Relaxed surfaces of Mo3V2 (R-3m)

Miller indices refer to the conventional cell with roughly a = 4.3 Å, c = 13.4 Å. A slab's termination, or an adsorbate's site, needn't be the most stable one. Unless it was free, the lattice is the bulk crystal's, which may come from another functional.

A (01-15) slab (18 Mo and 12 V atoms), relaxed in r2SCAN:
30
Lattice="4.3371 0 0 2.1685 7.6994 0 0 0 25.5621" pbc="T T F"
Mo 2.169 1.577 7.343
V 4.335 3.118 7.409
Mo 2.167 4.683 7.365
Mo 4.337 6.202 7.367
V 4.339 0.085 7.45
V 2.169 0.068 9.476
Mo 4.337 1.626 9.516
Mo 2.168 3.157 9.487
V 4.337 4.723 9.498
Mo 2.169 6.237 9.499
Mo 4.337 0.101 11.693
V 2.169 1.66 11.722
Mo 4.337 3.19 11.687
V 2.168 4.708 11.676
Mo 4.337 6.27 11.697
V 4.337 1.652 13.84
Mo 2.169 0.122 13.875
Mo 2.168 3.212 13.869
Mo 4.337 4.742 13.866
V 2.169 6.304 13.886
Mo 2.169 1.686 16.047
Mo 4.338 0.156 16.075
V 4.337 3.245 16.086
Mo 2.168 4.774 16.063
V 4.337 6.289 16.064
V 2.167 3.228 18.112
V 2.171 0.194 18.153
Mo 4.337 1.735 18.219
Mo 4.337 4.81 18.195
Mo 2.17 6.329 18.197

A (11-20) slab (18 Mo and 12 V atoms), relaxed in r2SCAN:
30
Lattice="5.1344 0 0 1.4708 6.5581 0 0 0 25.4227" pbc="T T F"
Mo 0 0 7.347
Mo 2.327 1.311 7.336
Mo 4.278 5.247 7.336
V 4.652 2.599 7.394
V 1.954 3.959 7.394
V 3.754 0.659 9.441
V 2.851 5.899 9.441
Mo 0.954 1.963 9.453
Mo 3.303 3.279 9.461
Mo 5.652 4.596 9.453
Mo 0 0 11.632
Mo 2.341 1.308 11.631
V 4.671 2.611 11.634
V 1.934 3.947 11.634
Mo 4.264 5.251 11.631
V 3.766 0.668 13.788
Mo 0.961 1.972 13.791
Mo 3.303 3.279 13.79
Mo 5.644 4.587 13.791
V 2.839 5.891 13.788
Mo 0 0 15.962
Mo 2.349 1.317 15.97
V 4.683 2.62 15.981
V 1.922 3.938 15.981
Mo 4.256 5.242 15.97
V 3.785 0.68 18.029
V 2.82 5.878 18.029
Mo 0.975 1.968 18.086
Mo 3.303 3.279 18.075
Mo 5.63 4.59 18.086

A (0001) slab (9 Mo and 6 V atoms), relaxed in r2SCAN:
15
Lattice="4.3371 0 0 -2.1685 3.756 0 0 0 27.1469" pbc="T T F"
Mo 0 0 7.607
V 2.169 1.252 8.364
Mo 0 2.504 9.027
V 0 0 9.962
Mo 2.169 1.252 10.897
Mo 0 2.504 11.778
V 0 0 12.717
Mo 2.169 1.252 13.573
V 0 2.504 14.43
Mo 0 0 15.369
Mo 2.169 1.252 16.25
V 0 2.504 17.185
Mo 0 0 18.12
V 2.169 1.252 18.782
Mo 0 2.504 19.539

A (10-11) slab (12 Mo and 8 V atoms), relaxed in r2SCAN with the first 8 atoms held:
20
Lattice="4.3371 0 0 -2.1685 4.654 0 0 0 28.3326" pbc="T T F"
Mo 2.169 1.01 11.629
Mo 0 3.082 12.35
V 0 0.513 13.068
V 2.169 2.519 13.808
Mo 0 4.603 14.525
Mo 0 2.021 15.246
Mo 2.169 4.092 15.968
V 2.169 1.523 16.685
Mo 0 2.568 7.458
Mo 0 0.118 8.084
Mo 2.169 2.086 8.726
V 0 4.121 9.398
V 0 1.483 10.189
Mo 2.169 3.585 10.907
V 0 3.538 17.431
Mo 0 0.967 18.15
Mo 2.169 3.021 18.894
Mo 2.169 0.391 19.631
V 0 2.452 20.182
V 2.169 4.481 20.844

A (01-12) slab (15 Mo and 10 V atoms), relaxed in r2SCAN with the first 11 atoms held:
25
Lattice="4.3371 0 0 0 5.1344 0 0 0 30.3049" pbc="T T F"
Mo 2.169 0.509 11.877
Mo 0 4.264 12.54
V 2.169 2.838 13.178
Mo 0 1.471 13.848
V 2.169 0.104 14.519
Mo 0 3.812 15.156
Mo 2.169 2.433 15.82
V 0 1.006 16.457
Mo 2.169 4.773 17.127
V 0 3.406 17.798
Mo 2.169 1.98 18.435
Mo 0 5.066 7.532
V 2.169 3.754 8.11
Mo 0 2.342 8.635
Mo 2.169 0.959 9.212
V 0 4.68 9.87
Mo 2.169 3.312 10.564
V 0 1.93 11.217
Mo 0 0.594 19.097
V 2.169 4.306 19.784
Mo 0 2.928 20.411
V 2.169 1.582 21.132
Mo 0 0.136 21.681
Mo 2.169 3.907 22.282
V 0 2.477 22.755

A (12-35) slab (27 Mo and 18 V atoms), relaxed in r2SCAN:
45
Lattice="5.1344 0 0 1.8318 11.3277 0 0 0 24.6518" pbc="T T F"
Mo 0.93 1.434 7.457
Mo 2.321 3.699 7.455
V 3.754 5.967 7.522
Mo 5.078 8.278 7.46
V 6.47 10.502 7.502
Mo 3.294 1.104 8.534
V 4.667 3.369 8.544
Mo 0.973 5.631 8.539
Mo 2.331 7.924 8.541
V 3.769 10.167 8.579
Mo 0.531 0.759 9.808
V 1.938 3.018 9.777
Mo 3.319 5.284 9.805
V 4.693 7.568 9.768
Mo 6.098 9.819 9.823
V 2.84 0.377 11.07
Mo 4.266 2.624 11.072
Mo 5.648 4.901 11.059
V 1.936 7.158 11.077
Mo 3.302 9.426 11.084
Mo 1.471 2.253 12.326
V 2.833 4.525 12.297
Mo 4.268 6.78 12.325
Mo 5.64 9.053 12.327
V 1.941 11.309 12.355
Mo 3.81 1.882 13.58
V 5.236 4.129 13.582
Mo 1.472 6.408 13.568
V 2.838 8.676 13.575
Mo 4.259 10.933 13.593
Mo 2.411 3.747 14.844
Mo 3.81 6.015 14.828
Mo 6.589 10.55 14.847
V 1.004 1.488 14.875
V 5.215 8.265 14.884
V 3.409 1.137 16.108
Mo 4.782 3.402 16.118
V 1.004 5.667 16.073
Mo 2.442 7.91 16.111
Mo 3.8 10.203 16.113
V 3.438 5.331 17.149
V 6.153 9.867 17.13
Mo 0.62 0.807 17.196
Mo 2.011 3.072 17.195
Mo 4.83 7.556 17.192

A (10-10) slab (27 Mo and 18 V atoms), relaxed in r2SCAN:
45
Lattice="4.3371 0 0 0 13.4472 0 0 0 24.5961" pbc="T T F"
Mo 0 2.723 7.441
Mo 0 10.856 7.421
Mo 0 0.039 7.451
V 0 5.407 7.502
V 0 8.246 7.504
Mo 2.169 1.793 8.516
Mo 2.169 4.494 8.538
Mo 2.169 7.215 8.524
V 2.169 9.891 8.541
V 2.169 12.59 8.544
V 0 3.56 9.749
V 0 0.846 9.764
Mo 0 6.263 9.766
Mo 0 8.976 9.801
Mo 0 11.648 9.787
Mo 2.169 2.679 11.045
V 2.169 5.335 11.033
V 2.169 8.089 11.045
Mo 2.169 0.009 11.054
Mo 2.169 10.771 11.058
Mo 0 1.819 12.305
Mo 0 4.482 12.298
Mo 0 7.146 12.291
V 0 9.818 12.29
V 0 12.594 12.306
Mo 2.169 8.955 13.542
Mo 2.169 11.641 13.538
V 2.169 0.876 13.551
V 2.169 3.63 13.563
Mo 2.169 6.286 13.551
Mo 0 2.702 14.83
V 0 5.405 14.847
V 0 8.119 14.832
Mo 0 10.764 14.809
Mo 0 13.436 14.795
Mo 2.169 1.75 16.073
Mo 2.169 4.471 16.058
Mo 2.169 7.172 16.08
V 2.169 9.822 16.052
V 2.169 12.521 16.056
V 0 0.719 17.092
V 0 3.558 17.094
Mo 0 8.926 17.145
Mo 0 6.241 17.155
Mo 0 11.556 17.176

A (1 0 -1 10) slab (27 Mo and 18 V atoms), relaxed in r2SCAN:
45
Lattice="4.3371 0 0 0 13.2983 0 0 0 24.7646" pbc="T T F"
Mo 0 5.348 7.443
V 0 2.622 7.542
V 0 7.906 7.546
Mo 0 10.614 7.511
Mo 0 13.287 7.465
Mo 2.169 0.916 8.553
Mo 2.169 3.58 8.591
V 2.169 6.227 8.569
Mo 2.169 8.893 8.553
V 2.169 11.527 8.628
Mo 0 4.486 9.825
V 0 9.816 9.796
Mo 0 12.471 9.839
V 0 1.821 9.864
Mo 0 7.131 9.867
V 2.169 0.04 11.1
Mo 2.169 2.684 11.117
Mo 2.169 8.017 11.105
Mo 2.169 10.668 11.127
V 2.169 5.332 11.153
Mo 0 0.909 12.375
V 0 3.58 12.362
Mo 0 6.226 12.382
V 0 8.871 12.403
Mo 0 11.543 12.389
Mo 2.169 1.784 13.637
V 2.169 7.12 13.612
Mo 2.169 9.768 13.648
Mo 2.169 4.435 13.659
V 2.169 12.412 13.664
Mo 0 5.32 14.898
Mo 0 7.965 14.94
V 0 10.631 14.9
Mo 0 13.279 14.925
V 0 2.635 14.969
V 2.169 0.925 16.137
Mo 2.169 3.558 16.212
V 2.169 6.225 16.196
Mo 2.169 8.872 16.174
Mo 2.169 11.536 16.212
V 0 4.546 17.219
V 0 9.83 17.222
Mo 0 1.837 17.254
Mo 0 7.103 17.322
Mo 0 12.463 17.3

A (01-18) slab (21 Mo and 14 V atoms), relaxed in r2SCAN with the first 13 atoms held:
35
Lattice="4.3371 0 0 0 10.9733 0 0 0 24.9783" pbc="T T F"
Mo 2.169 10.017 10.651
V 0 0.568 10.992
Mo 2.169 2.065 11.272
V 0 3.561 11.551
Mo 2.169 5.086 11.893
Mo 0 6.588 12.185
V 2.169 8.113 12.526
Mo 0 9.609 12.806
V 2.169 0.133 13.085
Mo 0 1.657 13.427
Mo 2.169 3.16 13.719
V 0 4.684 14.061
Mo 2.169 6.181 14.34
Mo 0 4.514 7.491
Mo 2.169 5.967 7.713
V 0 7.453 8.046
Mo 2.169 8.935 8.241
V 0 10.426 8.61
Mo 2.169 0.966 8.857
Mo 0 2.458 9.148
V 2.169 3.99 9.409
Mo 0 5.484 9.742
V 2.169 6.994 10.015
Mo 0 8.521 10.366
V 0 7.664 14.632
Mo 2.169 9.192 14.965
Mo 0 10.714 15.239
V 2.169 1.261 15.655
Mo 0 2.783 15.864
V 2.169 4.244 16.08
Mo 0 5.761 16.431
Mo 2.169 7.233 16.729
V 0 8.796 16.986
Mo 2.169 10.223 17.32
V 0 0.698 17.431

A (11-26) slab (21 Mo and 14 V atoms), relaxed in r2SCAN:
35
Lattice="6.721 0 0 -2.7987 6.9712 0 0 0 25.1358" pbc="T T F"
V 5.323 2.169 7.547
Mo 3.087 0.039 7.735
Mo -1.706 4.691 8.01
Mo 2.942 2.476 8.207
V 0.847 0.275 8.547
V 2.681 5.054 8.861
Mo 0.459 2.872 9.11
Mo 5.033 0.687 9.446
Mo 0.12 5.44 9.747
V 4.701 3.242 10.077
V 2.6 1.059 10.422
Mo 4.386 5.807 10.715
Mo 2.247 3.597 10.998
Mo 0.116 1.395 11.33
V 1.889 6.148 11.614
V -0.188 3.96 11.956
Mo 4.385 1.76 12.26
Mo -0.552 6.524 12.568
Mo 4.032 4.318 12.876
V 1.883 2.118 13.18
V 3.729 6.901 13.522
Mo 1.58 4.682 13.806
Mo -0.551 2.48 14.138
Mo 4.03 0.271 14.42
V -0.904 5.019 14.714
V 3.716 2.836 15.059
Mo 1.576 0.638 15.389
Mo 3.383 5.39 15.69
Mo 1.236 3.205 16.025
V 5.736 1.023 16.274
V 0.848 5.802 16.589
Mo -1.247 3.601 16.929
Mo 3.402 1.386 17.125
Mo -1.391 6.039 17.401
V 3.094 3.908 17.588

A (10-17) slab (18 Mo and 12 V atoms), relaxed in r2SCAN:
30
Lattice="4.3371 0 0 -2.1685 9.8438 0 0 0 24.4854" pbc="T T F"
Mo 0 1.303 7.457
V 0.001 3.718 7.817
Mo 0 6.528 8.075
V 0.001 8.956 8.474
Mo 2.169 1.93 8.648
Mo 2.169 4.557 8.994
V 2.169 7.173 9.324
Mo 2.169 9.84 9.626
V 0 2.659 10.058
Mo 0 5.307 10.34
Mo 0 7.907 10.729
V 2.169 0.71 11.02
Mo 2.169 3.35 11.381
V 2.169 5.958 11.734
Mo 2.169 8.625 12.088
Mo 0 1.407 12.398
V 0 4.074 12.752
Mo 0 6.683 13.104
V 0 9.322 13.466
Mo 2.168 2.125 13.756
Mo 2.168 4.725 14.145
V 2.169 7.373 14.427
Mo 0 0.192 14.859
V 0 2.859 15.161
Mo 0 5.475 15.492
Mo 0 8.102 15.837
V 2.168 1.076 16.012
Mo 2.169 3.504 16.41
V 2.168 6.314 16.669
Mo 2.168 8.729 17.028

A (11-23) slab (18 Mo and 12 V atoms), relaxed in r2SCAN with the first 12 atoms held:
30
Lattice="5.1344 0 0 1.8318 7.2853 0 0 0 25.8856" pbc="T T F"
Mo 5.643 3.745 10.787
V 1.936 5.968 11.194
Mo 1.471 0.921 11.572
V 2.838 3.159 11.949
Mo 4.264 5.383 12.356
Mo 3.812 0.333 12.739
V 5.238 2.556 13.146
Mo 1.471 4.794 13.524
V 2.838 7.032 13.901
Mo 2.433 1.97 14.308
Mo 3.812 4.206 14.691
V 5.238 6.429 15.098
V 3.852 5.489 7.544
Mo 3.265 0.37 7.792
V 4.651 2.639 8.195
Mo 6.076 4.877 8.458
Mo 2.337 7.154 8.828
V 1.922 2.048 9.217
Mo 3.298 4.333 9.607
V 4.703 6.586 9.987
Mo 4.261 1.521 10.392
Mo 4.767 1.373 15.487
V 0.997 3.603 15.876
Mo 2.419 5.84 16.274
Mo 1.984 0.82 16.684
V 3.4 3.05 17.04
Mo 4.804 5.298 17.425
V 4.28 0.243 17.658
Mo 5.767 2.56 18.082
Mo 1.944 4.647 18.408

A (02-21) slab (18 Mo and 12 V atoms), relaxed in r2SCAN:
30
Lattice="4.3371 0 0 -2.1685 9.0518 0 0 0 25.3595" pbc="T T F"
V -0.001 8.202 7.563
Mo 2.169 1.642 7.796
Mo 2.169 4.276 8.18
Mo 2.168 6.995 8.473
V 0 0.561 8.782
V 0 3.231 9.17
Mo 0.001 5.866 9.429
Mo 0 8.552 9.919
Mo 2.169 2.141 10.255
V 2.168 4.757 10.567
V 2.169 7.466 10.977
Mo 0 1.088 11.398
Mo 0 3.761 11.738
Mo 0 6.387 12.108
V 0 9.026 12.492
V 2.169 2.734 12.867
Mo 2.169 5.373 13.251
Mo 2.169 7.999 13.621
Mo 0 1.619 13.961
V 0 4.293 14.383
V 0 7.003 14.792
Mo 2.169 0.567 15.105
Mo 2.169 3.208 15.44
Mo 2.168 5.894 15.93
V 2.169 8.528 16.19
V 0 2.147 16.577
Mo 0 4.764 16.886
Mo 0 7.483 17.179
Mo 2.168 1.066 17.563
V 2.17 3.558 17.797
